Relaxed structures: Si0.15625Ge0.84375/Si0.78125Ge0.21875 on Si0.75Ge0.25(001)

Each layer is strained to the substrate's lattice, and an alloy is one quasirandom cell.

A superlattice of the two layers (Ge49Si47), relaxed in r2SCAN:
96
Lattice="7.7584 0 0 0 7.7584 0 0 0 33.5095" pbc="T T T"
Ge 3.889 0.008 0.689
Si 7.746 0.017 0.704
Ge 3.891 3.87 0.69
Ge 7.745 3.861 0.692
Ge 1.913 0.007 2.103
Ge 5.843 0.04 2.14
Ge 1.937 3.873 2.123
Ge 5.82 3.838 2.162
Ge 1.925 5.823 3.547
Ge 5.832 5.822 3.55
Ge 1.954 1.936 3.573
Si 5.805 1.934 3.588
Si 3.901 1.935 4.952
Ge 7.734 1.939 5.003
Ge 0 5.819 5.021
Ge 3.879 5.822 4.967
Ge 3.882 0.03 6.378
Si 7.756 0.004 6.401
Ge 3.882 3.849 6.378
Si 7.756 3.875 6.4
Ge 1.916 0.007 7.804
Ge 5.843 0.003 7.808
Ge 1.912 3.872 7.808
Ge 5.847 3.876 7.812
Ge 1.926 1.937 9.26
Ge 5.832 1.937 9.26
Ge 1.93 5.821 9.255
Ge 5.828 5.822 9.255
Ge 0 1.915 10.723
Ge 3.879 1.939 10.683
Ge 3.882 5.819 10.688
Ge 7.755 5.844 10.728
Ge 3.882 0.003 12.131
Si 7.754 0.008 12.137
Ge 3.882 3.876 12.131
Ge 7.754 3.872 12.149
Ge 1.91 0.005 13.545
Ge 5.846 0.029 13.563
Ge 5.812 3.85 13.596
Ge 1.945 3.874 13.578
Ge 1.958 1.93 15.021
Si 5.801 1.93 15.004
Ge 1.931 5.828 14.998
Ge 5.827 5.827 14.994
Si 3.913 1.908 16.394
Ge 7.722 1.942 16.424
Ge 3.882 5.853 16.426
Ge 7.756 5.816 16.459
Si 3.893 0.036 17.811
Si 7.747 0.01 17.826
Ge 3.89 3.843 17.803
Si 7.749 3.869 17.841
Si 1.94 0.037 19.135
Si 5.821 0.006 19.181
Si 1.925 3.845 19.172
Si 5.836 3.876 19.207
Si 1.935 1.927 20.531
Si 5.826 1.934 20.544
Ge 1.942 5.833 20.516
Si 5.819 5.827 20.542
Si 0.006 1.932 21.893
Si 3.876 1.911 21.87
Si 3.897 5.849 21.901
Si 7.744 5.828 21.904
Si 0.024 3.878 23.232
Ge 3.856 3.87 23.243
Si -0.001 0.004 23.253
Si 3.882 0.012 23.265
Si 1.931 0.02 24.604
Si 5.829 0.024 24.608
Si 1.91 3.86 24.629
Ge 5.851 3.857 24.635
Si 1.906 1.932 25.976
Si 5.853 1.908 26
Ge 1.931 5.826 26.003
Ge 5.827 5.855 26.028
Ge 3.877 1.91 27.344
Si 0.002 1.928 27.372
Si 0.006 5.828 27.421
Si 3.873 5.844 27.396
Si 7.756 3.868 28.735
Si 0.004 0.009 28.752
Ge 3.881 3.893 28.767
Si 3.875 7.744 28.763
Si 1.937 0.021 30.098
Si 5.822 0 30.101
Si 1.904 3.856 30.115
Si 5.854 3.877 30.129
Si 1.932 1.933 31.468
Si 5.825 1.93 31.461
Ge 1.924 5.823 31.485
Si 5.834 5.826 31.466
Si 3.882 1.94 32.795
Si 7.755 1.908 32.819
Si 3.912 5.817 32.823
Si 7.724 5.848 32.868
